Relaxed surfaces of Zr2TiTe4 (C2/m)

Miller indices refer to the conventional cell with roughly a = 15.1 Å, b = 3.9 Å, c = 7.1 Å, beta = 117.4°. A slab's termination, or an adsorbate's site, needn't be the most stable one. Unless it was free, the lattice is the bulk crystal's, which may come from another functional.

A (100) slab (32 Te, 8 Ti and 16 Zr atoms), relaxed in RPBE:
56
Lattice="7.8417 0 0 0 14.3152 0 0 0 28.6735" pbc="T T F"
Ti 0 0.014 8.22
Ti 0 7.172 8.22
Te 3.921 2.348 8.851
Te 3.921 9.506 8.851
Te 0 2.575 8.961
Te 0 9.733 8.961
Te 2.056 5.909 9.282
Te 5.786 5.909 9.282
Te 2.056 13.066 9.282
Te 5.786 13.066 9.282
Zr 0 0.318 10.933
Zr 2.123 3.293 10.913
Zr 5.718 3.293 10.913
Zr 0 7.475 10.933
Zr 2.123 10.45 10.913
Zr 5.718 10.45 10.913
Zr 3.921 0.399 10.976
Zr 3.921 7.556 10.976
Te 0 4.819 12.461
Te 0 11.976 12.461
Te 3.921 4.844 12.686
Te 3.921 12.002 12.686
Te 1.956 1.236 12.914
Te 5.886 1.236 12.914
Te 1.956 8.394 12.914
Te 5.886 8.394 12.914
Ti 1.784 3.661 14.337
Ti 6.058 3.661 14.337
Ti 1.784 10.818 14.337
Ti 6.058 10.818 14.337
Te 1.956 6.085 15.76
Te 5.886 6.085 15.76
Te 1.956 13.243 15.76
Te 5.886 13.243 15.76
Te 3.921 2.477 15.987
Te 3.921 9.634 15.987
Te 0 2.503 16.213
Te 0 9.66 16.213
Zr 3.921 6.923 17.697
Zr 0 7.004 17.741
Zr 3.921 14.08 17.697
Zr 0 14.161 17.741
Zr 2.123 4.028 17.761
Zr 5.718 4.028 17.761
Zr 2.123 11.186 17.761
Zr 5.718 11.186 17.761
Te 2.056 1.412 19.392
Te 5.786 1.412 19.392
Te 2.056 8.57 19.392
Te 5.786 8.57 19.392
Te 0 4.746 19.712
Te 0 11.903 19.712
Te 3.921 4.973 19.823
Te 3.921 12.13 19.823
Ti 0 0.15 20.454
Ti 0 7.307 20.454

A (100) slab with Cl added as an adsorbate (1 Cl, 32 Te, 8 Ti and 16 Zr atoms, net moment 0.2 μB), relaxed in RPBE with the first 30 atoms held:
57
Lattice="7.8417 0 0 0 14.3152 0 0 0 28.6735" pbc="T T F"
Ti 0 0.014 6.97
Ti 0 7.172 6.97
Te 3.921 2.348 7.601
Te 3.921 9.506 7.601
Te 0 2.575 7.711
Te 0 9.733 7.711
Te 2.056 5.909 8.032
Te 5.786 5.909 8.032
Te 2.056 13.066 8.032
Te 5.786 13.066 8.032
Zr 0 0.318 9.683
Zr 3.921 0.399 9.726
Zr 2.123 3.293 9.663
Zr 5.718 3.293 9.663
Zr 0 7.475 9.683
Zr 3.921 7.556 9.726
Zr 2.123 10.45 9.663
Zr 5.718 10.45 9.663
Te 0 4.819 11.211
Te 0 11.976 11.211
Te 3.921 4.844 11.436
Te 3.921 12.002 11.436
Te 1.956 1.236 11.664
Te 5.886 1.236 11.664
Te 1.956 8.394 11.664
Te 5.886 8.394 11.664
Ti 1.784 3.661 13.087
Ti 6.058 3.661 13.087
Ti 1.784 10.818 13.087
Ti 6.058 10.818 13.087
Te 1.96 6.066 14.547
Te 5.882 6.066 14.547
Te 1.941 13.245 14.503
Te 5.9 13.245 14.501
Te 3.921 2.473 14.717
Te 3.921 9.645 14.748
Te 0 2.48 14.935
Te 0 9.63 14.941
Zr 3.922 14.156 16.419
Zr 2.111 3.973 16.522
Zr 5.73 3.973 16.522
Zr 3.92 6.945 16.47
Zr 0.001 6.992 16.516
Zr 2.071 11.17 16.491
Zr 5.771 11.172 16.491
Zr -0.001 14.165 16.475
Te 2.01 1.352 18.149
Te 5.832 1.352 18.15
Te 2.04 8.576 18.164
Te 5.801 8.578 18.161
Te 0 4.731 18.468
Te 0 12.03 18.479
Te 3.92 12.143 18.487
Te 3.921 4.954 18.558
Ti 7.84 7.29 19.238
Ti 0.001 0.213 19.508
Cl 0.009 0.407 21.757
